Relaxed surfaces of La2NiSi (P21/m)

Miller indices refer to the conventional cell with roughly a = 16.0 Å, b = 4.4 Å, c = 16.1 Å, beta = 119.4°. A slab's termination, or an adsorbate's site, needn't be the most stable one. Unless it was free, the lattice is the bulk crystal's, which may come from another functional.

A (31-4) slab (80 La, 40 Ni and 40 Si atoms), relaxed in r2SCAN with the first 80 atoms held:
160
Lattice="16.418 0 0 -4.1561 20.3628 0 0 0 26.0719" pbc="T T F"
Si 12.406 1.599 10.719
Si -0.127 6.334 10.766
Si 12.527 7.688 10.852
Ni 12.447 13.912 10.922
La 14.987 3.438 11.046
Si 3.824 10.854 11.014
Si -0.189 12.36 11.04
Ni 7.765 15.665 10.957
La 11.648 4.672 11.088
La 7.069 18.948 11.076
Ni 7.063 0.053 11.203
La 2.482 8.046 11.217
Ni 3.164 1.44 11.309
La 11.69 10.684 11.335
La 6.487 12.687 11.314
La 1.914 17.534 11.342
Ni 6.987 6.157 11.4
La -1.159 9.303 11.356
La -1.972 18.993 11.366
La 11.652 16.762 11.543
La 5.324 15.965 11.629
La 9.442 1.68 11.838
La 5.873 3.061 11.817
Ni 14.145 6.208 11.773
La 2.53 13.734 11.807
La -1.356 15.193 11.831
Ni 1.55 10.924 11.864
La 10.489 20.04 11.858
La 2.232 4.318 11.956
Ni -2.349 12.311 11.97
Si 4.903 0.004 12.133
La 9.484 7.692 12.085
La 6.145 8.926 12.126
La 9.907 13.779 12.096
Si 0.89 1.511 12.158
Ni 9.211 17.062 12.216
Si 8.604 4.676 12.321
Ni 4.529 18.815 12.251
Si 4.841 6.03 12.407
Si 8.726 10.765 12.454
Si 13.585 4.69 13.618
Si 1.051 9.425 13.665
Si 13.706 10.779 13.751
Ni -2.792 17.003 13.821
La -0.253 6.529 13.945
Si 5.003 13.945 13.914
Si 0.99 15.451 13.939
Ni 8.943 18.756 13.856
La 12.403 1.676 13.975
La 12.827 7.763 13.987
Ni 8.242 3.144 14.102
La 3.661 11.137 14.116
La 7.248 0.263 14.241
Ni 4.342 4.531 14.208
La 12.868 13.775 14.234
La 7.666 15.778 14.214
La 3.363 1.721 14.265
Ni 8.166 9.248 14.299
La 0.02 12.394 14.255
La -3.588 19.853 14.443
La 6.503 19.056 14.528
La 10.621 4.771 14.737
La 7.051 6.152 14.716
Ni -1.095 9.299 14.672
La 3.708 16.825 14.706
La -0.177 18.284 14.73
La 15.823 2.768 14.757
Ni 2.729 14.015 14.763
La 3.41 7.409 14.855
Ni -1.171 15.403 14.869
Si 6.081 3.095 15.032
La 10.662 10.783 14.984
La 7.323 12.017 15.025
La 11.085 16.87 14.996
Ni 9.863 1.543 15.15
Si 2.068 4.602 15.057
Ni 10.39 20.154 15.115
Si 9.783 7.768 15.22
Si 6.02 9.121 15.306
Si 9.904 13.856 15.353
Si 7.097 18.904 8.017
Si 15.199 3.258 8.058
Si 11.356 4.69 8.113
La 13.828 0.409 8.154
La 10.556 1.672 8.182
La 1.239 5.111 8.226
La -2.963 16.396 8.207
La 10.681 7.614 8.319
Si 2.682 7.803 8.253
Si -1.383 9.135 8.298
La 6.14 15.774 8.266
La 14.089 6.175 8.413
La 10.499 13.591 8.385
La 5.217 9.46 8.489
Ni 6.644 12.416 8.469
La 4.223 12.753 8.466
La 0.946 14.697 8.561
Ni 11.276 10.803 8.689
Ni 12.974 3.116 8.833
La 1.318 10.561 8.828
Ni 2.01 17.204 8.757
Ni -2.192 18.815 8.76
Ni 0.37 7.795 8.93
La 4.106 18.939 8.857
La 1.05 1.278 9.012
Ni 5.826 3.016 8.999
La -2.466 12.141 8.977
La 9.297 16.951 8.994
La 4.798 0.217 9.066
Ni 12.938 9.124 9.072
Si -0.279 17.472 9.057
La 8.338 4.616 9.174
La 4.956 5.802 9.234
Si 11.891 18.859 9.214
La 8.672 10.644 9.277
Ni 8.235 13.961 9.31
Si 7.599 1.564 9.367
Ni 3.536 15.419 9.37
Si 3.548 3.042 9.5
Si 7.576 7.646 9.553
Si 14.734 7.809 16.519
Si 2.345 12.414 16.572
Ni 2.356 0.037 16.702
Si -1.707 13.891 16.705
Ni 14.076 1.495 16.762
La 13.638 4.811 16.795
La 0.936 9.653 16.837
La 13.973 10.839 16.898
Si 6.263 16.959 16.858
Ni 9.373 6.331 17
La 1.094 15.238 17.006
Si 2.015 18.346 17.015
La 8.358 3.315 17.095
Ni 5.523 7.661 17.142
Ni 0.066 12.44 17.073
La 4.842 14.177 17.06
La 8.857 18.867 17.078
La 4.575 4.894 17.244
Ni 9.337 12.339 17.238
La -2.37 16.879 17.215
Ni 3.928 17.003 17.312
Ni -0.274 18.614 17.315
Ni 11.034 4.653 17.383
La 4.946 0.758 17.511
La 1.669 2.703 17.606
Ni 15.666 3.04 17.603
La 0.675 5.995 17.583
La 11.811 1.864 17.686
La 8.221 9.281 17.659
Si 7.276 6.321 17.774
Si 3.211 7.652 17.819
La 11.63 7.842 17.753
La 4.653 10.344 17.846
La 12.014 20.044 17.806
La 11.755 13.783 17.89
La 8.483 15.047 17.918
La 4.699 19.422 17.865
Si 10.954 10.766 17.959
Si 7.112 12.198 18.014
Si 11.058 16.915 18.055

A (101) slab (40 La, 20 Ni and 20 Si atoms), relaxed in r2SCAN with the first 48 atoms held:
80
Lattice="4.3987 0 0 0 27.8607 0 0 0 33.4071" pbc="T T F"
Ni 3.299 0.095 12.203
Ni 3.299 6.961 12.304
Si 1.1 18.532 12.33
La 3.299 16.212 12.737
La 1.1 25.536 12.761
Ni 1.1 6.927 13.194
Si 3.299 23.217 13.169
Ni 1.1 13.793 13.295
La 1.1 1.467 13.681
La 3.299 4.633 13.921
Si 1.1 11.413 13.89
La 3.299 19.903 14.145
Si 3.299 27.146 14.435
La 3.299 9.093 14.516
Ni 1.1 17.833 14.576
Si 1.1 15.487 14.965
Ni 3.299 24.81 14.965
La 3.299 13.253 15.278
La 1.1 22.848 15.381
La 1.1 6.656 15.729
Si 1.1 3.61 16.079
Ni 1.1 19.701 16.249
La 3.299 17.192 16.437
La 1.1 26.315 16.536
La 3.299 1.546 16.871
La 1.1 10.669 16.97
Ni 3.299 8.16 17.158
Si 3.299 24.251 17.328
La 3.299 21.205 17.678
La 3.299 5.013 18.026
La 1.1 14.607 18.129
Ni 1.1 3.051 18.442
Si 3.299 12.374 18.442
Ni 3.299 10.028 18.831
La 1.1 18.767 18.891
Si 1.1 0.714 18.972
La 1.1 7.958 19.262
Si 3.299 16.448 19.518
La 1.1 23.227 19.486
La 3.299 26.394 19.726
Ni 3.299 14.067 20.112
Si 1.1 4.644 20.238
Ni 3.299 20.933 20.213
La 3.299 2.324 20.646
La 1.1 11.648 20.67
Si 3.299 9.329 21.078
Ni 1.1 20.9 21.103
Ni 1.1 27.766 21.204
La 1.1 20.864 7.623
Si 1.1 18.01 8.582
La 3.299 15.833 9.018
Ni 3.299 22.081 9.128
La 1.1 24.389 9.123
La 3.299 19.406 10.14
La 1.1 0.591 10.199
Si 3.299 26.225 10.517
Ni 1.1 16.947 10.637
Ni 3.299 23.888 10.927
La 1.1 4.751 11.081
Si 1.1 14.65 11.059
La 1.1 8.798 11.513
La 1.1 21.768 11.529
Si 3.299 2.474 11.56
La 3.299 12.444 11.78
La 1.1 15.416 21.627
Si 1.1 25.387 21.847
La 3.299 6.093 21.879
La 3.299 19.063 21.895
Si 3.299 13.211 22.348
La 3.299 23.11 22.326
Ni 1.1 3.972 22.48
Ni 3.299 10.914 22.77
Si 1.1 1.636 22.89
La 3.299 27.27 23.208
La 1.1 8.455 23.267
La 3.299 3.472 24.284
Ni 1.1 5.78 24.279
La 1.1 12.028 24.389
Si 3.299 9.851 24.825
La 3.299 6.997 25.784

A (101) slab (60 La, 30 Ni and 30 Si atoms), relaxed in r2SCAN with the first 46 atoms held:
120
Lattice="4.3987 0 0 0 27.8607 0 0 0 41.3158" pbc="T T F"
Ni 1.1 19.701 16.249
La 3.299 17.192 16.437
La 1.1 26.315 16.536
La 3.299 1.546 16.871
La 1.1 10.669 16.97
Ni 3.299 8.16 17.158
Si 3.299 24.251 17.328
La 3.299 21.205 17.678
La 3.299 5.013 18.026
La 1.1 14.607 18.129
Ni 1.1 3.051 18.442
Si 3.299 12.374 18.442
Ni 3.299 10.028 18.831
La 1.1 18.767 18.891
Si 1.1 0.714 18.972
La 1.1 7.958 19.262
Si 3.299 16.448 19.518
La 1.1 23.227 19.486
La 3.299 26.394 19.726
Ni 3.299 14.067 20.112
Si 1.1 4.644 20.238
Ni 3.299 20.933 20.213
La 3.299 2.324 20.646
La 1.1 11.648 20.67
Si 3.299 9.329 21.078
Ni 1.1 20.9 21.103
Ni 1.1 27.766 21.204
La 1.1 15.44 21.59
La 3.299 18.606 21.83
Si 1.1 25.385 21.798
La 3.299 6.015 22.054
Si 3.299 13.258 22.344
La 3.299 23.066 22.425
Ni 1.1 3.944 22.485
Si 1.1 1.599 22.874
Ni 3.299 10.922 22.874
La 3.299 27.226 23.187
La 1.1 8.96 23.289
La 1.1 20.628 23.638
Si 1.1 17.582 23.988
Ni 1.1 5.813 24.158
La 3.299 3.304 24.346
La 1.1 12.427 24.445
La 3.299 15.518 24.78
La 1.1 24.642 24.879
Ni 3.299 22.133 25.067
La 1.1 20.896 7.68
Si 1.1 18.087 8.654
La 3.299 15.922 9.037
La 1.1 24.358 9.137
Ni 3.299 22.104 9.196
La 1.1 0.599 10.143
La 3.299 19.47 10.238
Si 3.299 26.215 10.472
Ni 1.1 17.024 10.701
La 1.1 4.766 11.049
Si 1.1 14.712 11.031
Ni 3.299 23.903 10.991
La 1.1 8.666 11.375
Si 3.299 2.498 11.514
La 1.1 21.804 11.648
La 3.299 12.47 11.655
Ni 3.299 0.108 12.082
Ni 3.299 6.911 12.17
Si 1.1 18.566 12.437
La 1.1 25.583 12.735
La 3.299 16.222 12.782
Ni 1.1 13.763 13.207
Ni 1.1 6.949 13.258
Si 3.299 23.285 13.26
La 1.1 1.537 13.615
Si 1.1 11.356 13.676
La 3.299 4.68 13.947
La 3.299 9.099 14.325
La 3.299 19.913 14.283
Si 3.299 27.219 14.375
Ni 1.1 17.792 14.647
Si 1.1 15.417 14.959
Ni 3.299 24.914 15.005
La 3.299 13.164 15.182
La 1.1 22.891 15.426
La 1.1 6.695 15.791
Si 1.1 3.629 16.093
Si 3.299 10.343 25.223
La 3.299 7.278 25.525
La 3.299 18.942 25.89
La 1.1 0.808 26.133
Ni 1.1 16.919 26.31
Si 3.299 26.416 26.357
Ni 3.299 24.041 26.669
Si 1.1 14.614 26.941
La 1.1 4.874 26.991
La 1.1 21.921 27.033
La 1.1 9.292 27.369
Si 3.299 2.617 27.639
La 3.299 12.436 27.701
Ni 3.299 0.21 28.109
Ni 3.299 7.023 28.057
Si 1.1 18.548 28.055
La 1.1 25.611 28.534
La 3.299 16.25 28.581
Si 3.299 23.267 28.879
Ni 1.1 7.061 29.146
Ni 1.1 13.865 29.234
La 1.1 1.503 29.661
La 3.299 20.03 29.668
Si 1.1 11.475 29.802
La 3.299 5.306 29.941
La 3.299 9.207 30.267
Ni 1.1 17.931 30.325
Si 3.299 27.121 30.285
Ni 3.299 24.809 30.615
Si 1.1 15.618 30.844
La 1.1 22.363 31.078
La 3.299 13.374 31.173
Ni 1.1 19.729 32.12
La 3.299 17.475 32.179
La 1.1 25.911 32.278
Si 3.299 23.746 32.662
La 3.299 20.937 33.636

A (001) slab (40 La, 20 Ni and 20 Si atoms), relaxed in r2SCAN with the first 13 atoms held:
80
Lattice="4.3987 0 0 0 16.0556 0 0 0 42.6596" pbc="T T F"
Ni 1.1 2.135 19.125
La 3.299 10.743 19.288
Si 1.1 4.431 19.743
La 1.1 13.394 19.865
La 3.299 6.64 20.185
Si 1.1 0.356 20.814
La 3.299 2.641 21.116
La 1.1 9.219 21.544
Ni 3.299 11.756 21.628
Ni 1.1 12.165 22.419
La 3.299 14.701 22.502
La 1.1 5.224 22.93
Si 3.299 7.51 23.232
La 1.1 1.106 7.819
Ni 3.299 3.051 7.984
La 3.299 5.629 8.027
Ni 1.1 3.907 8.734
La 1.1 13.24 9.168
Si 3.299 15.552 9.49
La 1.1 9.206 10.017
Si 3.299 11.444 10.54
La 3.299 2.58 10.586
La 1.1 5.645 10.925
Ni 3.299 7.336 10.956
Ni 3.299 13.747 11.11
La 1.1 15.752 11.8
Ni 3.299 9.6 12.05
La 1.1 11.993 12.796
Si 1.1 2.959 12.853
Si 3.299 14.24 13.461
La 1.1 8.184 13.639
La 3.299 5.079 13.81
Si 3.299 10.256 14.362
La 3.299 1.493 14.535
Ni 3.299 12.535 15.133
Ni 1.1 3.518 15.196
La 1.1 14.614 15.727
Si 1.1 5.78 15.948
La 1.1 11.06 16.465
Si 1.1 1.734 16.784
La 3.299 7.873 16.907
La 3.299 3.958 17.455
Si 3.299 13.233 17.462
Ni 1.1 6.284 18.253
La 3.299 0.201 18.512
Ni 1.1 8.75 18.802
La 1.1 1.257 23.851
La 3.299 10.505 24.157
Si 3.299 3.47 24.325
La 1.1 13.163 24.741
Ni 3.299 5.75 24.99
Ni 3.299 15.223 25.224
La 1.1 7.614 25.557
Ni 3.299 1.621 25.807
Si 1.1 10.689 26.51
La 1.1 3.888 26.635
La 1.1 0.01 27.141
Si 3.299 6.109 27.358
La 3.299 12.938 27.495
Si 3.299 2.076 28.114
La 3.299 9.277 28.181
Ni 1.1 11.517 28.751
Ni 3.299 4.339 28.97
La 1.1 6.27 29.607
Si 1.1 13.751 29.604
La 1.1 2.808 30.3
Si 1.1 9.782 30.347
La 3.299 15.827 30.5
La 3.299 11.939 31.094
Si 3.299 4.77 31.456
La 3.299 8.056 31.816
Ni 1.1 14.243 31.935
Ni 1.1 0.644 32.455
Ni 1.1 10.213 32.638
La 3.299 2.165 33.355
Si 1.1 12.379 33.409
La 1.1 5.338 33.588
Si 1.1 8.301 33.903
La 3.299 14.517 33.853
La 3.299 10.357 34.642

A (100) slab (40 La, 20 Ni and 20 Si atoms), relaxed in r2SCAN with the first 13 atoms held:
80
Lattice="4.3987 0 0 0 15.9821 0 0 0 42.6817" pbc="T T F"
Ni 3.299 6.437 18.965
La 1.1 15.226 19.386
La 3.299 1.962 19.539
Si 3.299 8.73 19.66
La 1.1 10.999 20.085
Si 3.299 4.782 20.742
La 1.1 6.968 21.075
Ni 3.299 0.472 21.607
La 3.299 13.631 21.86
La 1.1 2.825 22.111
Ni 1.1 0.002 22.364
La 3.299 9.489 22.896
Si 1.1 11.674 23.229
La 3.299 5.428 8.199
La 1.1 10.106 8.261
Ni 3.299 8.308 8.555
Ni 1.1 7.558 8.864
La 3.299 1.222 9.062
Si 1.1 3.443 9.387
La 3.299 13.191 9.939
Si 1.1 15.423 10.436
La 1.1 6.125 10.88
La 3.299 8.945 10.996
Ni 1.1 1.726 11.093
Si 1.1 11.303 11.247
La 3.299 3.632 11.816
Ni 1.1 13.621 11.961
La 3.299 15.962 12.678
Ni 3.299 6.75 12.803
La 3.299 12.189 13.443
Si 1.1 2.194 13.489
La 1.1 9.15 13.782
Si 1.1 14.267 14.274
La 1.1 5.549 14.439
Ni 1.1 0.508 15.131
Ni 3.299 7.668 15.066
La 3.299 2.507 15.792
Si 3.299 9.906 15.86
La 3.299 15.041 16.422
Si 3.299 5.931 16.647
La 1.1 12.002 16.654
La 1.1 8.157 17.415
Ni 1.1 1.328 17.512
Ni 3.299 10.551 18.138
La 1.1 4.503 18.361
Si 3.299 12.911 18.778
La 3.299 5.457 23.917
Si 1.1 7.698 24.35
La 1.1 14.523 24.408
La 3.299 1.271 24.591
Ni 1.1 9.982 24.966
Si 1.1 3.598 25.23
La 3.299 11.902 25.559
Ni 1.1 5.94 25.97
Ni 3.299 15.124 26.32
La 3.299 8.263 26.623
Si 1.1 10.508 27.292
La 3.299 4.514 27.415
La 1.1 1.43 27.502
La 1.1 13.905 27.978
Si 1.1 6.602 28.293
Ni 3.299 15.867 28.696
Ni 1.1 8.874 29.023
La 3.299 10.9 29.42
Si 3.299 2.096 29.653
Si 3.299 14.054 30.231
La 3.299 7.472 30.474
La 1.1 4.169 30.595
La 1.1 0.251 31.1
Ni 1.1 8.977 31.685
La 1.1 12.187 31.724
Ni 3.299 2.494 31.98
Ni 3.299 14.458 32.504
Si 3.299 4.721 32.81
Si 3.299 0.607 33.392
La 3.299 9.69 33.384
La 1.1 6.564 33.749
Si 3.299 12.618 33.841
La 1.1 2.739 33.985
La 1.1 14.596 34.582

A (41-1) slab (80 La, 40 Ni and 40 Si atoms), relaxed in r2SCAN with the first 80 atoms held:
160
Lattice="16.5763 0 0 -3.9742 20.2124 0 0 0 26.0552" pbc="T T F"
Ni 9.246 8.669 10.713
Si 13.331 13.367 10.717
La 8.084 5.88 10.828
Si 13.546 0.596 10.945
Si 9.522 14.667 10.859
Si 0.822 17.897 10.908
La 12.021 10.514 10.959
Si -3.198 19.304 11.021
Ni 9.39 2.022 11.092
La 8.657 11.635 11.116
Ni 3.769 7.14 11.218
La -0.641 15.079 11.175
Ni -0.184 8.511 11.343
La 12.244 16.329 11.324
La 8.742 17.679 11.29
La 6.669 2.743 11.418
La 2.674 4.253 11.41
La 15.364 5.71 11.416
Ni 3.756 13.177 11.44
La 3.648 19.407 11.492
La 3.547 0.492 11.746
La 12.242 3.46 11.744
La 11.288 7.007 11.67
Ni 11.18 13.238 11.722
La -0.34 1.949 11.752
La 2.693 10.086 11.838
Ni -1.456 17.904 11.819
La 6.195 8.736 11.873
Ni 11.167 19.275 11.944
La -0.999 11.336 11.988
La 6.28 14.78 12.047
Ni 9.521 4.18 12.07
Si 1.559 7.11 12.141
Si 5.365 5.607 12.218
La 2.915 15.901 12.203
La 10.827 0.322 12.335
Si 14.114 8.518 12.255
Si 5.414 11.747 12.303
Si 1.605 13.048 12.445
Ni 5.691 17.746 12.45
Ni 10.413 11.771 13.606
Si -2.078 16.468 13.61
La 9.251 8.981 13.72
Si 5.964 0.786 13.8
Si 14.713 3.697 13.837
Si 10.69 17.769 13.752
Si 1.943 2.193 13.914
La 13.189 13.615 13.852
Ni 10.557 5.124 13.985
La 9.824 14.736 14.008
Ni 4.936 10.241 14.111
La 0.526 18.18 14.068
La 13.883 0.568 14.183
Ni 0.983 11.612 14.236
La -3.165 19.43 14.217
La 7.836 5.844 14.311
La 3.841 7.354 14.303
La -0.045 8.812 14.309
Ni 4.924 16.278 14.333
La 8.79 2.296 14.385
La 4.714 3.593 14.639
La 0.827 5.051 14.645
La 13.409 6.561 14.637
La 12.456 10.109 14.563
Ni 12.347 16.34 14.615
Ni 3.686 0.793 14.712
La 3.86 13.187 14.731
Ni -0.267 2.164 14.837
La 7.362 11.837 14.765
La 0.169 14.437 14.88
La 7.447 17.881 14.939
Ni 10.688 7.281 14.963
Si 2.726 10.212 15.034
Si 6.532 8.708 15.111
Si -1.295 11.619 15.147
La 4.082 19.002 15.096
La 11.994 3.424 15.228
Si 6.581 14.849 15.196
Ni 10.832 0.634 15.342
Si 2.772 16.149 15.338
La 7.061 2.638 7.698
La 10.793 7.56 7.98
Si 12.249 10.257 7.983
Si 8.377 11.666 8.15
La -1.865 12.085 8.178
La 7.744 14.624 8.245
Si -0.316 14.736 8.226
Ni 7.963 5.401 8.293
Si 12.189 16.094 8.302
Si 8.385 17.666 8.283
La 7.519 8.709 8.446
La 11.115 13.202 8.424
La 1.664 1.338 8.497
La 14.112 2.786 8.538
La 2.392 16.176 8.549
La 1.455 19.773 8.539
Ni 3.893 19.012 8.623
La 11.028 0.185 8.816
Ni 10.033 10.156 8.761
La -1.66 17.542 8.79
La 11.098 19.016 8.792
La 10.089 3.816 8.935
Ni 2.622 3.965 8.868
Ni 15.051 5.398 8.883
Ni -2.626 14.785 8.904
La 5.051 5.571 8.958
Ni 2.573 10.02 8.995
Ni 10.027 16.13 8.998
Si 0.33 4.051 9.131
La 1.586 7.201 9.103
La 14.411 8.213 9.054
Ni 8.28 1.052 9.227
Si 4.412 2.454 9.194
La 5.266 11.785 9.205
La 1.811 12.701 9.213
Si 12.76 5.505 9.307
La 5.582 17.191 9.35
Si 4.391 8.661 9.397
Si 0.307 10.028 9.524
Ni 4.399 14.594 9.577
Ni 11.705 14.923 16.478
Si -0.779 19.489 16.532
Si 15.687 0.643 16.658
Si 7.318 3.799 16.748
La 10.522 12.325 16.706
Ni 11.798 8.252 16.829
La -2.283 16.815 16.842
Si 3.172 5.252 16.924
Si -0.91 6.849 16.861
La 10.838 17.731 16.851
La 5.667 1.091 17.001
La 1.916 2.103 16.953
La 15.027 3.733 17.097
La 9.989 5.488 17.12
Ni 6.077 13.386 17.057
Ni -3.045 19.496 17.061
Ni 5.027 3.906 17.172
Ni 0.88 5.339 17.188
La 9.05 9.119 17.239
Ni 2.154 14.731 17.151
La 5.005 10.5 17.263
La 1.188 11.974 17.265
Ni 6.07 19.36 17.295
Ni 12.211 10.504 17.432
La 5.966 6.517 17.517
La 14.649 9.743 17.516
La 13.712 13.34 17.506
La 12.559 0.595 17.609
La 1.837 7.965 17.558
La 4.989 16.314 17.631
Ni 12.115 3.903 17.762
Si 7.718 11.85 17.772
Si 3.915 13.422 17.753
Si -0.156 14.781 17.83
La 8.36 14.892 17.81
La 1.393 17.431 17.878
Si 7.727 17.851 17.905
La 9.285 1.744 18.075
Si 3.855 19.259 18.072
La 13.017 6.666 18.357

A (102) slab (40 La, 20 Ni and 20 Si atoms), relaxed in r2SCAN with the first 44 atoms held:
80
Lattice="4.3987 0 0 0 42.5743 0 0 0 30.3794" pbc="T T F"
Si 1.1 28.499 12.111
Si 1.1 32.595 12.625
Si 3.299 37.355 12.579
La 1.1 6.359 12.996
Si 3.299 41.451 13.093
La 3.299 26.496 13.256
La 1.1 10.533 13.47
La 3.299 30.392 13.456
La 1.1 23.34 13.609
Si 1.1 3.431 13.905
La 1.1 14.618 13.877
La 1.1 18.847 13.852
Ni 3.299 39.254 14.048
Ni 3.299 8.102 14.121
La 3.299 34.28 14.154
Ni 1.1 28.119 14.454
Si 3.299 12.482 14.599
Ni 3.299 21.221 14.749
La 1.1 37.403 14.821
Si 3.299 16.684 14.899
Ni 1.1 32.325 14.962
La 3.299 1.55 15.067
La 1.1 41.024 15.312
Ni 3.299 10.249 15.417
Si 1.1 25.89 15.48
La 3.299 5.171 15.558
Ni 1.1 21.353 15.63
Si 1.1 30.093 15.78
Ni 3.299 14.456 15.925
La 1.1 8.295 16.225
Ni 1.1 3.321 16.331
Ni 1.1 34.472 16.259
La 3.299 23.727 16.527
La 3.299 27.957 16.502
Si 3.299 39.144 16.474
La 3.299 19.234 16.77
La 1.1 12.182 16.923
La 3.299 32.042 16.91
La 1.1 16.079 17.123
Si 1.1 1.123 17.286
La 3.299 36.215 17.384
Si 1.1 5.22 17.8
Si 3.299 9.979 17.755
Si 3.299 14.075 18.269
La 1.1 33.874 7.497
La 1.1 37.575 8.332
Ni 3.299 35.37 8.735
La 1.1 41.897 8.743
Si 1.1 31.324 9.046
Si 3.299 39.611 9.387
La 3.299 29.272 9.894
Si 3.299 1.114 9.997
Ni 3.299 37.411 10.232
La 3.299 33.032 10.28
Ni 3.299 41.489 10.724
La 1.1 35.579 11.233
Ni 1.1 30.704 11.268
La 3.299 3.75 11.599
La 1.1 39.491 11.743
La 1.1 0.843 12.084
La 3.299 41.805 18.513
La 3.299 3.054 18.666
La 1.1 38.813 18.784
La 3.299 6.989 19.139
Ni 3.299 11.871 19.111
Ni 1.1 0.926 19.729
Ni 1.1 5.115 20.131
La 1.1 9.533 20.09
Ni 3.299 36.981 20.075
La 1.1 35.175 20.279
La 1.1 13.289 20.49
Si 1.1 41.326 20.803
Si 1.1 2.936 21.012
Ni 1.1 37.512 21.137
Si 3.299 11.237 21.329
Ni 1.1 7.174 21.624
La 3.299 0.83 21.783
La 3.299 39.309 21.901
La 3.299 4.988 22.041
La 3.299 8.673 22.865

A (100) slab (40 La, 20 Ni and 20 Si atoms), relaxed in r2SCAN:
80
Lattice="4.3987 0 0 0 15.9821 0 0 0 43.4644" pbc="T T F"
La 3.299 5.698 8.229
Ni 1.1 7.66 8.68
La 3.299 1.573 8.953
Si 1.1 3.802 9.426
La 3.299 13.497 9.647
La 3.299 9.456 9.837
Si 1.1 15.688 10.209
Si 1.1 11.533 10.824
Ni 1.1 1.96 10.963
La 1.1 6.598 11.018
Ni 1.1 13.819 11.641
La 3.299 3.867 11.769
Ni 3.299 7.422 12.411
La 3.299 0.123 12.48
La 3.299 12.199 13.016
La 1.1 9.152 13.325
Si 1.1 2.305 13.365
Si 1.1 14.283 13.959
La 1.1 5.509 14.362
Ni 3.299 7.575 14.837
Ni 1.1 0.512 14.916
Si 3.299 9.847 15.506
La 3.299 2.474 15.669
La 3.299 14.988 16.121
La 1.1 11.955 16.285
Si 3.299 5.893 16.498
La 1.1 8.152 17.127
Ni 1.1 1.289 17.327
Ni 3.299 10.515 17.791
La 1.1 4.485 18.218
Si 3.299 12.873 18.443
Ni 3.299 6.432 18.808
La 1.1 15.189 19.062
La 3.299 1.922 19.346
Si 3.299 8.738 19.387
La 1.1 10.991 19.766
Si 3.299 4.762 20.567
La 1.1 6.979 20.839
Ni 3.299 0.46 21.38
La 3.299 13.624 21.527
La 1.1 2.833 21.938
Ni 1.1 0.015 22.084
La 3.299 9.477 22.625
Si 1.1 11.695 22.898
La 3.299 5.466 23.698
Si 1.1 7.718 24.078
La 1.1 14.534 24.119
La 3.299 1.267 24.402
Ni 1.1 10.025 24.656
Si 1.1 3.584 25.021
La 3.299 11.972 25.246
Ni 1.1 5.941 25.673
Ni 3.299 15.167 26.138
La 3.299 8.304 26.337
Si 1.1 10.563 26.966
La 3.299 4.501 27.179
La 1.1 1.468 27.343
La 1.1 13.982 27.796
Si 1.1 6.609 27.958
Ni 3.299 15.945 28.548
Ni 1.1 8.882 28.628
La 3.299 10.948 29.102
Si 3.299 2.174 29.505
La 3.299 7.305 30.139
Si 3.299 14.151 30.099
La 1.1 4.258 30.448
La 1.1 0.351 30.984
Ni 1.1 9.034 31.054
La 1.1 12.59 31.695
Ni 3.299 2.637 31.824
La 3.299 9.858 32.447
Ni 3.299 14.497 32.502
Si 3.299 4.924 32.64
Si 3.299 0.768 33.256
La 1.1 7 33.627
La 1.1 2.959 33.818
Si 3.299 12.654 34.038
La 1.1 14.883 34.512
Ni 3.299 8.796 34.784
La 1.1 10.759 35.236
